Relaxed point defects in GeIn3Ir5PtS4 (P2)

Each is one defect in a periodic cell, named by the atoms that it adds and removes. Nearby atoms may have rearranged, and its site needn't be the most stable one. Unless it was free, the lattice is the bulk crystal's, which may come from another functional.

One interstitial Pt atom (Ge4In12Ir20Pt5S16, charge +1, atomic moments summing to 0.8 μB), relaxed in r2SCAN:
57
Lattice="0 -11.2192 0 3.1343 -5.6096 9.2092 -9.7334 -5.6096 0.0187" pbc="T T T"
Ir -7.616 -12.526 0.038
Ir -7.207 -9.761 0.04
Ir -7.521 -6.912 0.016
Ir -2.159 -6.921 0.005
S -3.19 -11.212 1.62
S -3.226 -5.624 1.625
S -8.13 -8.418 1.683
S -8.659 -13.718 1.758
Pt -6.519 -14.164 2.325
In -6.518 -11.169 2.323
In -1.775 -8.428 2.327
In -6.522 -5.688 2.322
In -1.536 -2.81 2.304
S -4.381 -13.703 2.886
S -0.09 -11.231 3.004
S -4.908 -8.425 2.964
S -0.12 -5.603 3.004
Ir -0.796 -15.346 4.639
In 1.559 -14.022 4.627
Ir -5.433 -12.53 4.614
Ir -1.15 -12.529 4.63
Ir -5.834 -9.763 4.609
Ir -0.803 -9.745 4.634
Ir -3.324 -8.685 4.637
Ir -5.524 -6.916 4.625
Pt 1.553 -5.706 4.629
Ge -3.339 -16.888 4.669
Ir -5.874 -15.35 4.713
Ir -3.326 -14.435 4.741
Pt 1.542 -11.335 4.667
Ge -3.281 -11.171 4.684
In 1.523 -8.408 4.738
Ir -1.137 -6.888 4.657
S -6.5 -11.264 6.245
S -6.5 -16.843 6.278
S -1.699 -14.024 6.317
S -1.735 -8.419 6.278
In -0.087 -16.829 6.917
In -4.947 -14.058 6.946
In -0.083 -11.228 6.918
In -4.957 -8.445 6.911
S 1.523 -14.017 7.518
S -3.414 -16.874 7.612
S -3.41 -11.228 7.574
S 1.564 -8.427 7.562
Ir -6.579 -20.045 9.105
Ir -4.024 -9.736 9.148
In -1.688 -8.405 9.099
Pt -1.727 -16.924 9.203
Ir 0.63 -15.349 9.197
Ir -6.583 -14.295 9.227
In -1.728 -14.025 9.206
Ge -6.571 -11.278 9.171
Pt -1.715 -11.337 9.161
Ge 3.109 -11.171 9.186
Ir 0.63 -9.749 9.209
Ir 0.959 -6.892 9.178

One interstitial Pt atom (Ge4In12Ir20Pt5S16, charge -1, atomic moments summing to 0.9 μB), relaxed in r2SCAN:
57
Lattice="0 -11.2192 0 3.1343 -5.6096 9.2092 -9.7334 -5.6096 0.0187" pbc="T T T"
Ir -7.548 -6.837 0.029
Ir -9.686 -14.298 0.141
S -3.188 -11.184 1.628
S -8.121 -8.419 1.626
S -3.217 -5.596 1.589
S -8.101 -14.532 1.805
In -1.711 -13.923 2.291
Pt -8.791 -12.413 2.283
In -6.43 -11.108 2.303
In -1.684 -8.439 2.303
In -6.462 -5.648 2.299
S -0.652 -5.318 2.837
S -4.849 -8.411 2.946
S -4.9 -13.981 2.988
S -0.124 -11.211 2.983
Ir -1.133 -6.819 4.545
Ge -3.327 -16.801 4.628
Ir -5.811 -15.331 4.636
Ir -3.26 -14.325 4.582
Ir -1.123 -12.49 4.628
Pt 1.556 -11.324 4.584
Ir -5.769 -9.731 4.605
Ir -0.762 -9.716 4.633
Ir -3.263 -8.668 4.608
In -8.107 -8.423 4.585
Ir -5.485 -6.89 4.58
Ir -0.691 -15.291 4.726
Ir -5.438 -12.49 4.696
Pt -8.098 -11.367 4.75
Ge -3.28 -11.176 4.741
In 1.588 -8.407 4.727
S -6.527 -16.835 6.233
S -1.667 -8.337 6.249
S -1.733 -13.979 6.297
S -6.439 -11.157 6.325
In -0.008 -16.757 6.905
In -4.938 -14.002 6.916
In -0.079 -11.199 6.899
In -4.91 -8.365 6.88
S -3.307 -16.779 7.519
S -3.387 -11.206 7.533
S 1.561 -8.402 7.545
S 1.675 -14.016 7.567
Ir -4.467 -18.005 9.017
Ge -6.606 -16.796 9.124
Ir -4.049 -15.288 9.125
In -1.695 -13.979 9.149
Ir 0.954 -12.49 9.139
Ir -4.014 -9.635 9.084
In -1.714 -19.557 9.191
Pt -1.714 -16.881 9.218
Ir 0.652 -15.308 9.193
Ir -6.598 -14.304 9.22
Pt -1.746 -11.293 9.193
Ge -6.598 -11.201 9.196
Ir 0.591 -9.718 9.173
Ir 0.944 -6.881 9.174

One interstitial Pt atom (Ge4In12Ir20Pt5S16, charge -3, atomic moments summing to 0.9 μB), loosely relaxed in r2SCAN:
57
Lattice="0 -11.2192 0 3.1343 -5.6096 9.2092 -9.7334 -5.6096 0.0187" pbc="T T T"
Ir -7.218 -15.303 0.033
Ir -2.501 -9.724 0.006
Ir -7.525 -6.845 0.037
Ir -2.492 -4.139 0.032
Ir -2.182 -12.499 0.057
Pt -4.911 -11.303 0.052
Ge -0.036 -5.531 0.165
S -8.097 -8.399 1.635
S -3.215 -5.641 1.634
S -8.227 -13.902 1.663
S -3.237 -11.207 1.674
In -6.549 -16.788 2.306
In -1.629 -13.975 2.278
In -1.975 -8.56 2.322
In -6.645 -11.148 2.381
S 0.259 -5.294 2.585
S -4.966 -13.954 2.952
S -0.09 -11.199 2.951
S -4.821 -8.459 2.971
Pt 0.084 -7.438 3.344
Ge -3.499 -16.669 4.392
Ir -0.728 -4.142 4.38
Ir -3.256 -14.219 4.491
Pt -8.135 -16.962 4.576
Ir -5.716 -15.409 4.62
Ir -1.148 -12.447 4.638
Ir -5.784 -9.776 4.576
In -8.129 -8.457 4.552
Ir -5.535 -6.972 4.56
Ir -5.466 -12.54 4.726
Ir -0.627 -9.734 4.665
Ir -3.255 -8.727 4.738
Ge -3.282 -11.215 4.767
In -7.951 -14.068 5.038
Pt 1.559 -5.709 4.998
Ir -1.574 -6.556 5.119
S -1.64 -14.125 6.13
S -6.498 -16.891 6.241
S -1.629 -8.484 6.314
S -6.365 -11.165 6.395
In -4.934 -19.61 6.909
In -4.87 -14.023 6.918
In -0.09 -11.231 6.909
In -0.066 -16.772 7.029
S 1.52 -14.032 7.503
S -3.386 -16.804 7.557
S -3.4 -11.172 7.598
S 1.531 -8.401 7.622
Ir -6.565 -19.88 9.11
In -1.699 -13.986 9.104
Ir 0.941 -12.517 9.144
Ge -6.574 -22.377 9.216
In -1.721 -19.605 9.216
Ir -4.42 -18.078 9.207
Ir -4.035 -15.274 9.156
Ir -6.56 -14.227 9.197
Pt -1.742 -11.289 9.212

One interstitial In atom (Ge4In13Ir20Pt4S16, charge +1), loosely relaxed in r2SCAN:
57
Lattice="0 -11.2192 0 3.1343 -5.6096 9.2092 -9.7334 -5.6096 0.0187" pbc="T T T"
Ir -7.493 -9.753 0.038
Ir -2.511 -7.136 0.021
Ir -7.208 -15.3 0.114
In -4.874 -13.946 0.098
Ir -7.29 -12.503 0.143
Pt -4.888 -11.065 0.098
In -4.906 -8.359 0.069
Ir 0.029 -8.178 0.089
Ir -7.211 -6.925 0.095
Pt -4.724 -5.463 0.129
Ir -2.035 -4.403 0.176
Ge -9.609 -11.233 0.265
In -9.494 -16.625 0.509
S -3.149 -11.216 1.61
S -8.29 -8.295 1.625
S -8.088 -13.922 1.77
S -3.106 -5.694 1.775
In -1.64 -14.009 2.311
In -1.634 -8.397 2.314
In -6.423 -16.785 2.37
In -6.564 -11.129 2.425
S -4.909 -13.972 2.973
S -4.957 -8.354 2.953
S 0.008 -5.585 3.041
S -0.017 -11.171 3.064
Ge -3.223 -11.179 4.397
Ir -3.307 -8.717 4.508
Ge -3.279 -5.572 4.477
Ir -5.818 -15.312 4.621
Ir -0.769 -15.31 4.616
Ir -3.3 -14.311 4.584
Ir -1.1 -12.493 4.594
Ir -5.423 -12.427 4.623
Ir -5.852 -9.687 4.605
Ir -1.127 -6.873 4.614
Ir -5.426 -18.075 4.67
Pt -8.123 -16.925 4.707
In -8.143 -13.999 4.667
In 1.565 -14.025 4.724
Ir -0.763 -9.695 4.659
Pt 1.529 -5.765 4.859
S -1.803 -8.39 6.247
S -6.456 -16.77 6.306
S -1.75 -13.972 6.26
S -5.568 -10.993 6.452
In -0.554 -16.721 6.902
In -4.891 -13.999 6.895
In -4.88 -19.472 6.995
In -0.121 -11.258 6.956
Ge 2.123 -6.044 7.305
S -3.404 -16.748 7.635
S 1.617 -13.963 7.581
S 1.408 -8.655 7.572
S -3.227 -11.108 7.697
Ir -6.591 -13.671 8.977
Ir 0.937 -15.578 9.052
Ir 0.606 -7.134 9.178

One interstitial In atom (Ge4In13Ir20Pt4S16, charge +3), relaxed in r2SCAN:
57
Lattice="0 -11.2192 0 3.1343 -5.6096 9.2092 -9.7334 -5.6096 0.0187" pbc="T T T"
Ir -7.313 -12.74 0.031
Ir -2.366 -10.011 0.017
Ir -2.391 -7.148 0.045
In -4.921 -2.864 0.026
Ir -0.037 -2.321 0.043
Pt -4.966 -11.156 0.123
Ir 0.022 -8.629 0.108
In -4.816 -8.437 0.066
Ir -7.155 -7.085 0.071
Ir -7.31 -4.344 0.09
Ir -2.656 -12.74 0.216
Ge 0.041 -11.108 0.183
In 0.032 -5.953 0.517
S -3.043 -5.52 1.543
S -8.162 -8.435 1.639
S -8.053 -14.133 1.754
S -3.317 -11.221 1.766
In -1.704 -14.059 2.333
In -6.525 -11.287 2.348
In -1.668 -8.482 2.343
In -6.451 -5.673 2.34
S -4.833 -8.479 2.931
S -0.128 -11.221 2.957
S -0.092 -5.662 3.059
S -5.097 -14.255 3.198
Pt -8.187 -17.017 4.547
Ge -3.287 -11.236 4.513
Ir -5.367 -6.885 4.487
In 1.53 -2.869 4.524
Ir -0.8 -15.385 4.635
Ir -3.326 -14.397 4.602
Ir -1.134 -12.549 4.584
Pt -8.127 -11.351 4.629
Ir -0.796 -9.782 4.647
Ir -5.814 -9.703 4.633
Ir -3.291 -8.754 4.625
Ge -3.241 -5.636 4.622
Ir -5.462 -12.514 4.661
In 1.506 -8.435 4.678
Ir -1.114 -6.954 4.674
Ir -5.923 -15.372 5.087
S -6.617 -17.338 6.192
S -1.7 -14.032 6.27
S -6.492 -11.189 6.265
S -1.733 -8.471 6.309
In -0.147 -16.784 6.942
In -4.51 -13.695 6.903
In -0.065 -11.274 6.882
In -4.888 -8.556 6.969
S -3.382 -16.909 7.609
Ge -6.494 -15.466 7.633
S 1.576 -14.157 7.622
S -3.268 -11.232 7.596
S 1.403 -8.045 7.575
Ir 1.069 -9.896 8.977
Ir -4.44 -15.49 9.097
Pt -1.597 -11.172 9.198

One interstitial In atom (Ge4In13Ir20Pt4S16, charge -1), loosely relaxed in r2SCAN:
57
Lattice="0 -11.2192 0 3.1343 -5.6096 9.2092 -9.7334 -5.6096 0.0187" pbc="T T T"
Ir -7.165 -7.041 0.041
Ir -2.166 -4.189 0.005
Ir -7.184 -4.191 0.068
S -3.367 -11.179 1.574
S -3.035 -5.593 1.639
S -8.169 -14.001 1.65
S -8.161 -8.422 1.65
In -8.446 -16.877 2.077
In -6.499 -11.181 2.315
In -1.655 -8.345 2.301
In -1.633 -2.808 2.304
In -5.708 -5.5 2.352
S -1.019 -11.12 2.749
S -4.846 -13.974 3.013
S -4.84 -8.418 3.011
S -0.082 -5.594 2.957
In -8.168 -19.526 4.566
Ir -0.746 -15.316 4.589
In -8.176 -14.028 4.556
Ir -1.137 -12.46 4.627
Ir -5.857 -9.707 4.632
Ir -0.792 -9.726 4.582
Ir -1.095 -6.897 4.623
Pt 1.56 -5.708 4.583
Pt -8.129 -16.87 4.711
Ir -5.807 -15.293 4.685
Ir -3.265 -14.264 4.671
Ir -5.483 -12.475 4.689
Ir -3.304 -8.704 4.721
Ir -5.488 -6.902 4.654
Ge -3.273 -16.783 4.799
Ge -3.342 -11.192 4.904
S -1.639 -14.002 6.281
S -6.576 -11.187 6.269
S -1.644 -8.418 6.282
S -6.392 -16.796 6.365
In -0.214 -16.796 6.872
In -4.939 -13.952 6.943
In 0.036 -11.188 6.851
In -4.94 -8.47 6.944
S -3.551 -16.826 7.488
S 1.546 -14.032 7.5
S 1.541 -8.349 7.518
S -3.288 -11.213 7.596
Ge 2.826 -5.576 8.801
Ir 0.586 -18.205 9.134
Ge -6.559 -16.813 9.056
Ir 0.58 -15.392 9.119
Pt -1.489 -11.205 9.1
Ir -6.611 -19.919 9.181
Ir -4.373 -18.2 9.178
Pt -1.893 -16.803 9.155
Ir -4.387 -15.453 9.171
In -1.73 -14.009 9.188
Ir -6.609 -13.669 9.19
Ir 0.976 -12.589 9.197
In -1.732 -8.39 9.179

One interstitial In atom (Ge4In13Ir20Pt4S16, charge -3), loosely relaxed in r2SCAN:
57
Lattice="0 -11.2192 0 3.1343 -5.6096 9.2092 -9.7334 -5.6096 0.0187" pbc="T T T"
Ir -7.553 -12.554 0.018
Ir -2.277 -12.541 0.035
Pt -4.809 -5.704 0.047
In -4.813 -2.804 0.048
Ir -7.155 -15.347 0.109
Ge -0.042 -5.525 0.056
Pt -4.965 -11.32 0.16
S -8.073 -8.418 1.591
S -8.2 -14.014 1.704
S -3.204 -11.225 1.715
S -3.122 -5.646 1.662
In -1.815 -8.7 2.238
In -6.543 -5.607 2.294
In -1.576 -2.782 2.26
In -6.756 -11.179 2.377
S 0.194 -5.265 2.451
S -4.976 -13.897 2.916
S -4.777 -8.439 2.917
S -0.032 -11.207 2.96
In -0.375 -7.003 4.024
Ge -3.547 -16.549 4.169
Ir -3.237 -14.139 4.399
Ir -5.826 -9.732 4.456
Ir -0.637 -9.632 4.548
In -8.15 -8.442 4.538
Ir -5.563 -6.952 4.458
Ir -0.717 -4.177 4.457
Pt -8.124 -16.909 4.625
Ir -5.72 -15.372 4.57
Ge -3.22 -11.224 4.629
Ir -5.406 -12.479 4.695
Ir -1.053 -12.45 4.652
Ir -3.309 -8.769 4.72
In -7.909 -13.989 4.923
Pt -8.007 -11.261 5.064
Ir -2.195 -6.392 5.725
S -1.664 -14.118 6.112
S -6.426 -16.877 6.215
S -6.101 -11.087 6.443
S -1.695 -8.569 6.353
In -4.866 -14.033 6.864
In -0.064 -11.231 6.904
In -4.941 -8.464 6.911
In -0.013 -16.794 6.961
S 1.569 -14.072 7.538
S -3.344 -16.953 7.598
S -3.321 -11.137 7.62
S 1.517 -8.392 7.568
Ir -4.1 -15.356 9.067
In -1.744 -14.025 9.078
Ge -6.559 -11.278 9.136
Ir -6.581 -19.992 9.197
Ir 0.559 -15.374 9.153
Ir -6.553 -14.105 9.155
Ir 0.94 -12.572 9.169
Ir -4.261 -12.515 9.194
Ir 0.697 -9.786 9.189

One interstitial Ge atom (Ge5In12Ir20Pt4S16, charge +2), loosely relaxed in r2SCAN:
57
Lattice="0 -11.2192 0 3.1343 -5.6096 9.2092 -9.7334 -5.6096 0.0187" pbc="T T T"
Ir -7.582 -12.413 0.029
Ir -9.671 -8.684 0.041
In -4.813 -8.376 0.025
Ir -2.154 -6.895 0.04
In -4.735 -2.772 0.021
Pt -4.8 -5.687 0.065
Ge -0.003 -5.554 0.129
Ir -2.415 -4.14 0.058
S -8.047 -14.068 1.565
S -3.226 -11.204 1.602
S -8.037 -8.377 1.624
S -3.164 -5.593 1.714
In -6.483 -5.587 2.246
In -6.551 -11.159 2.271
In -1.499 -8.517 2.254
In -1.582 -2.771 2.28
S -4.926 -13.937 2.887
S -0.046 -11.278 2.867
S -4.801 -8.425 2.912
S -0.144 -5.613 2.948
Ge -3.348 -11.27 4.318
Pt -8.144 -16.701 4.514
Ir -3.279 -13.718 4.514
Ir -0.976 -9.984 4.536
Ir -5.608 -9.893 4.544
In -8.081 -8.409 4.508
Ir -0.924 -7.122 4.524
Ge -3.345 -16.364 4.551
Ir -1.078 -15.518 4.629
Ir -5.574 -15.416 4.568
In -8.171 -13.989 4.564
Ir -0.7 -12.714 4.559
Ir -5.807 -12.631 4.59
Ge -3.307 -7.719 4.574
Ir -5.702 -6.984 4.568
Pt 1.499 -5.54 4.584
Ir -3.243 -9.591 6.046
S -6.534 -16.772 6.194
S -1.702 -13.945 6.228
S -6.563 -11.179 6.212
S -1.196 -8.578 6.36
In -5.291 -19.396 6.917
In -0.097 -16.791 6.898
In -4.967 -13.953 6.885
In 0.028 -11.28 6.909
S -3.392 -16.815 7.541
S 1.537 -13.992 7.554
S -3.233 -11.281 7.599
S 1.596 -8.438 7.571
Ir -3.971 -9.601 8.987
Ir -4.023 -15.252 9.115
Ge -6.598 -11.192 9.132
Ir -6.573 -19.928 9.21
Pt -1.745 -16.918 9.177
Ir 0.631 -15.341 9.185
Ir -4.425 -12.415 9.196
Ir 0.979 -6.899 9.185

One interstitial Ge atom (Ge5In12Ir20Pt4S16, charge +4), relaxed in r2SCAN:
57
Lattice="0 -11.2192 0 3.1343 -5.6096 9.2092 -9.7334 -5.6096 0.0187" pbc="T T T"
Pt -4.974 -5.63 0.048
Ir -2.477 -4.346 0.022
Ir -7.364 -15.338 0.131
Ir -9.687 -13.609 0.065
Ir -2.13 -9.908 0.083
Ge 0.193 -10.342 0.871
S -3.14 -11.32 1.618
S -8.2 -8.426 1.638
S -8.021 -13.744 1.738
S -3.316 -5.693 1.68
In -6.459 -11.136 2.333
In -1.661 -2.895 2.283
In -6.482 -16.812 2.359
In -1.781 -8.313 2.369
S -4.893 -14.001 2.929
S -0.036 -11.177 3.033
S -4.908 -8.416 2.997
S -0.106 -5.577 2.972
Ge -3.303 -16.805 4.585
Ir -5.81 -15.322 4.597
Ir -0.776 -15.318 4.628
Ir -3.291 -14.319 4.551
In -8.168 -14.012 4.612
In 1.554 -13.998 4.624
Ir -5.457 -12.497 4.586
Ir -1.167 -12.48 4.613
Ge -3.314 -11.189 4.633
Ir -5.844 -9.704 4.644
Ir -0.782 -9.717 4.631
Ir -3.316 -8.718 4.639
Ir -5.465 -6.88 4.63
Ir -1.148 -6.872 4.606
Pt 1.539 -5.714 4.601
Pt -8.133 -16.916 4.657
S -1.744 -13.998 6.232
S -6.529 -11.268 6.201
S -6.476 -16.788 6.265
S -1.717 -8.395 6.271
In -4.932 -19.539 6.94
In -0.112 -16.806 6.869
In -4.844 -14.109 6.853
In -0.144 -11.279 6.893
S -3.27 -16.763 7.532
S 1.423 -8.668 7.473
S 1.598 -14.022 7.593
S -3.469 -11.127 7.608
Ge -6.797 -11.989 8.429
Ir 3.095 -8.717 9.126
Ir 0.737 -7.127 9.101
Ir -4.013 -18.153 9.196
Pt -1.608 -16.744 9.163
Ir -4.133 -15.408 9.217
In -1.781 -14.008 9.214
Ir 0.589 -12.709 9.203
Ir -4.432 -12.553 9.153
Ge 3.114 -11.177 9.154
In -1.717 -8.423 9.206

One interstitial Ge atom (Ge5In12Ir20Pt4S16, charge -2), loosely relaxed in r2SCAN:
57
Lattice="0 -11.2192 0 3.1343 -5.6096 9.2092 -9.7334 -5.6096 0.0187" pbc="T T T"
Ir -2.191 -12.455 0.02
Ir -2.567 -9.721 0.037
In -4.856 -8.354 0.044
Ir -2.534 -4.086 0.008
Pt -4.823 -5.678 0.31
S -8.086 -14.036 1.593
S -3.368 -11.215 1.62
S -8.107 -8.373 1.596
S -3.035 -5.571 1.774
In -6.56 -11.183 2.235
In -6.478 -16.791 2.334
In -1.605 -8.397 2.263
In -1.619 -2.763 2.272
S -4.877 -13.907 2.944
S 0.219 -11.187 2.89
S -0.238 -5.564 2.877
S -4.899 -8.474 2.963
Ge -2.486 -11.112 3.759
Ir -0.703 -12.603 4.537
Pt 1.435 -5.553 4.493
In -8.151 -19.594 4.62
Ir -5.564 -15.401 4.576
Ir -1.016 -15.393 4.584
In -8.139 -13.986 4.57
Ir -3.299 -13.815 4.618
Ir -5.889 -12.612 4.592
Ir -5.868 -9.767 4.649
Ir -0.659 -9.76 4.569
Ir -3.261 -8.524 4.56
Ir -5.549 -6.975 4.597
Ir -0.988 -6.967 4.575
Ge -3.274 -5.583 4.561
Pt -7.994 -16.805 4.69
Ge -4.071 -11.227 5.417
S -1.67 -13.892 6.229
S -1.666 -8.452 6.211
S -6.306 -16.797 6.295
S -6.777 -11.207 6.285
In -0.092 -5.565 6.839
In -4.944 -14.012 6.908
In 0.005 -11.178 6.942
In -4.946 -8.42 6.904
S -3.537 -16.791 7.406
S 1.52 -14.031 7.581
S -3.184 -11.225 7.562
S 1.52 -8.367 7.581
Pt -1.743 -16.901 8.867
Ir -4.009 -9.728 9.132
In -1.716 -8.353 9.143
Ir -6.586 -19.956 9.206
Ir -4.404 -18.102 9.169
Ge -6.577 -16.798 9.19
Ir -4.036 -15.315 9.19
Ir -6.584 -14.303 9.188
Ir -4.362 -12.466 9.162
Ir 0.983 -12.479 9.207
Ge -6.577 -11.207 9.208

One interstitial Ge atom (Ge5In12Ir20Pt4S16, charge -4), loosely relaxed in r2SCAN:
57
Lattice="0 -11.2192 0 3.1343 -5.6096 9.2092 -9.7334 -5.6096 0.0187" pbc="T T T"
Pt -4.817 -11.331 0.015
Ir -7.19 -9.788 0.049
Ir -7.025 -4.108 0.045
Ir -7.739 -12.512 0.098
S -3.135 -11.164 1.607
S -3.218 -5.62 1.6
S -8.134 -8.446 1.668
S -8.756 -13.597 1.905
Ge -6.51 -14.385 2.333
In -6.525 -11.261 2.328
In -1.741 -8.393 2.325
In -6.531 -5.896 2.32
In -1.564 -2.778 2.304
S -4.277 -13.585 2.739
S -0.105 -11.231 3.027
S -4.906 -8.46 2.977
S -0.168 -5.56 3.014
Ge -3.362 -16.823 4.622
Ir -6.007 -15.335 4.614
Ir -0.809 -15.273 4.636
Ir -5.288 -12.515 4.555
Ir -5.856 -9.799 4.595
Ir -0.826 -9.719 4.645
Ir -5.437 -6.906 4.621
Pt 1.502 -5.733 4.615
Ir -3.37 -14.414 4.658
In 1.571 -14.054 4.684
Ir -1.136 -12.497 4.691
Pt 1.545 -11.376 4.66
Ir -3.339 -8.703 4.678
Ir -1.193 -6.831 4.665
Ge -3.244 -11.181 4.785
In 1.471 -8.38 4.805
S -6.493 -11.329 6.205
S -6.485 -16.872 6.299
S -1.797 -14.028 6.298
S -1.736 -8.381 6.281
In -0.089 -16.71 6.914
In -4.96 -14.139 6.889
In -0.084 -11.215 6.918
In -4.947 -8.518 6.965
S 1.621 -14.016 7.537
S -3.417 -16.933 7.65
S -3.431 -11.246 7.553
S 1.561 -8.393 7.556
In -1.641 -8.37 9.033
In -1.741 -14.053 9.148
Ge 3.075 -11.178 9.095
Ir -6.533 -20.02 9.187
Ir 0.641 -15.276 9.194
Ir -6.58 -14.31 9.192
Ir -4.474 -12.513 9.217
Ir 0.963 -12.497 9.156
Pt -1.722 -11.376 9.166
Ge -6.552 -11.214 9.19
Ir 0.644 -9.724 9.194
Ir 1.009 -6.833 9.158

One interstitial Ge atom (Ge5In12Ir20Pt4S16, charge +1, atomic moments summing to 0.9 μB), loosely relaxed in r2SCAN:
57
Lattice="0 -11.2192 0 3.1343 -5.6096 9.2092 -9.7334 -5.6096 0.0187" pbc="T T T"
Ir -7.575 -12.428 0.032
Ir -9.673 -8.682 0.034
In -4.822 -8.375 0.015
Ir -2.155 -6.89 0.032
In -4.751 -2.776 0.018
Pt -4.808 -5.688 0.067
Ge 0.003 -5.553 0.128
Ir -2.426 -4.132 0.058
S -8.057 -14.067 1.578
S -3.231 -11.203 1.599
S -8.038 -8.386 1.627
S -3.164 -5.594 1.717
In -6.488 -5.579 2.242
In -6.544 -11.159 2.268
In -1.512 -8.518 2.257
In -1.578 -2.771 2.277
S -4.921 -13.93 2.883
S -0.032 -11.271 2.872
S -4.8 -8.424 2.909
S -0.138 -5.615 2.939
Ge -3.332 -11.252 4.344
Pt -8.129 -16.711 4.52
Ge -3.336 -16.361 4.523
Ir -3.279 -13.714 4.518
Ir -0.962 -9.98 4.531
Ir -5.614 -9.885 4.541
In -8.079 -8.408 4.501
Ir -0.922 -7.117 4.525
Ir -1.062 -15.512 4.619
Ir -5.571 -15.414 4.559
In -8.174 -13.996 4.563
Ir -0.699 -12.711 4.554
Ir -5.811 -12.628 4.581
Ge -3.307 -7.715 4.582
Ir -5.703 -6.985 4.566
Pt 1.503 -5.541 4.576
Ir -3.271 -9.568 6.074
S -6.519 -16.77 6.196
S -1.698 -13.944 6.223
S -6.559 -11.178 6.208
S -1.224 -8.561 6.362
In -5.298 -19.398 6.929
In -0.101 -16.791 6.892
In -4.96 -13.952 6.885
In 0.013 -11.267 6.908
S -3.395 -16.825 7.533
S 1.539 -13.993 7.554
S -3.218 -11.321 7.57
S 1.59 -8.436 7.573
Ir -3.97 -9.623 9.038
Ir -4.021 -15.271 9.12
Ir -6.578 -19.931 9.219
Pt -1.742 -16.926 9.166
Ir 0.624 -15.339 9.183
Ir -4.428 -12.426 9.197
Ge -6.585 -11.193 9.154
Ir 0.984 -6.892 9.186

One interstitial Ge atom (Ge5In12Ir20Pt4S16, charge +3, atomic moments summing to 0.8 μB), relaxed in r2SCAN:
57
Lattice="0 -11.2192 0 3.1343 -5.6096 9.2092 -9.7334 -5.6096 0.0187" pbc="T T T"
Ir -2.485 -4.313 0.048
Ir -7.383 -15.36 0.13
Ir -9.697 -13.598 0.083
Ir -2.246 -9.836 0.09
Pt -4.965 -5.598 0.051
Ge 0.116 -10.329 0.81
S -3.157 -11.308 1.614
S -8.181 -8.445 1.637
S -8.019 -13.759 1.733
S -3.322 -5.677 1.694
In -6.527 -16.821 2.343
In -6.493 -11.154 2.336
In -1.673 -2.881 2.288
In -1.773 -8.29 2.361
S -4.897 -14.001 2.939
S -0.055 -11.196 3
S -4.894 -8.423 2.99
S -0.089 -5.562 2.982
Pt -8.143 -16.917 4.632
Ir -5.815 -15.328 4.597
Ir -0.771 -15.316 4.642
Ir -3.29 -14.322 4.557
In -8.165 -14.01 4.607
In 1.56 -13.998 4.629
Ir -5.462 -12.5 4.602
Ir -1.164 -12.479 4.615
Ge -3.314 -11.193 4.635
Ir -5.839 -9.708 4.637
Ir -0.775 -9.717 4.604
Ir -3.313 -8.721 4.647
Ir -5.471 -6.887 4.616
Ir -1.141 -6.867 4.601
Pt 1.549 -5.714 4.619
Ge -3.305 -5.589 4.585
S -1.744 -13.996 6.241
S -6.515 -11.255 6.224
S -6.49 -16.803 6.251
S -1.696 -8.402 6.258
In -4.915 -19.551 6.94
In -4.845 -14.128 6.863
In -0.115 -11.255 6.888
In -0.075 -5.588 6.883
S -3.276 -16.784 7.517
S 1.424 -8.656 7.48
S 1.583 -13.997 7.595
S -3.458 -11.14 7.612
Ge -6.728 -12.013 8.46
Ir 3.1 -8.725 9.123
Ir 0.756 -7.095 9.099
Ir -4.011 -18.182 9.177
Pt -1.626 -16.765 9.156
Ir -4.123 -15.446 9.222
In -1.773 -14.011 9.21
Ir 0.572 -12.662 9.191
Ir -4.332 -12.615 9.155
Ge 3.118 -11.174 9.186
In -1.713 -8.416 9.209

One interstitial S atom (Ge4In12Ir20Pt4S17, charge +2), loosely relaxed in r2SCAN:
57
Lattice="0 -11.2192 0 3.1343 -5.6096 9.2092 -9.7334 -5.6096 0.0187" pbc="T T T"
In -4.834 -13.97 0.027
Ir -7.298 -9.671 0.023
Pt -4.761 -5.544 0.029
Pt -4.895 -11.185 0.079
In -4.844 -8.381 0.059
Ir -2.396 -7.122 0.074
Ir -7.268 -6.876 0.123
Ir -2.136 -4.401 0.076
Ir -2.511 -1.566 0.052
Ir 0.038 -8.396 0.16
S -9.017 -16.225 0.688
S -3.173 -11.23 1.648
S -7.965 -13.786 1.735
S -8.216 -8.309 1.651
S -3.164 -5.675 1.717
In -1.665 -14.043 2.348
In -6.498 -11.11 2.359
In -1.604 -8.466 2.362
In -6.4 -5.616 2.384
S -4.852 -13.98 2.997
S -4.846 -8.39 2.996
S -0.045 -5.59 2.996
S -0.218 -11.374 3.135
In -8.166 -19.608 4.615
Ge -3.289 -16.807 4.617
Ir -5.83 -15.329 4.591
Ir -0.764 -15.308 4.577
In -8.166 -14.014 4.603
Pt 1.544 -11.33 4.64
Ir -5.823 -9.685 4.613
Ir -0.771 -9.73 4.634
Ir -3.28 -8.704 4.647
Ir -1.114 -6.867 4.629
Ir -3.301 -14.322 4.674
Ir -5.453 -12.494 4.654
Ge -3.293 -11.189 4.748
Ir -5.451 -6.879 4.65
Pt 1.569 -5.704 4.657
Ir -1.181 -12.503 4.838
S -6.479 -11.179 6.246
S -6.515 -16.794 6.276
S -1.685 -8.388 6.284
S -1.742 -14.14 6.37
In -4.863 -19.517 6.917
In -0.242 -16.772 6.887
In -4.942 -14.027 6.893
In -0.048 -11.249 6.959
S 1.432 -8.573 7.529
S -3.345 -16.699 7.574
S 1.648 -14.018 7.592
S -3.31 -11.147 7.613
Ge 2.576 -6.018 8.455
Ir -6.554 -13.915 9.044
Ir 0.779 -15.515 9.092
Ir -4.014 -20.808 9.198
Ir -4.357 -17.996 9.179
Ge -6.54 -16.781 9.172
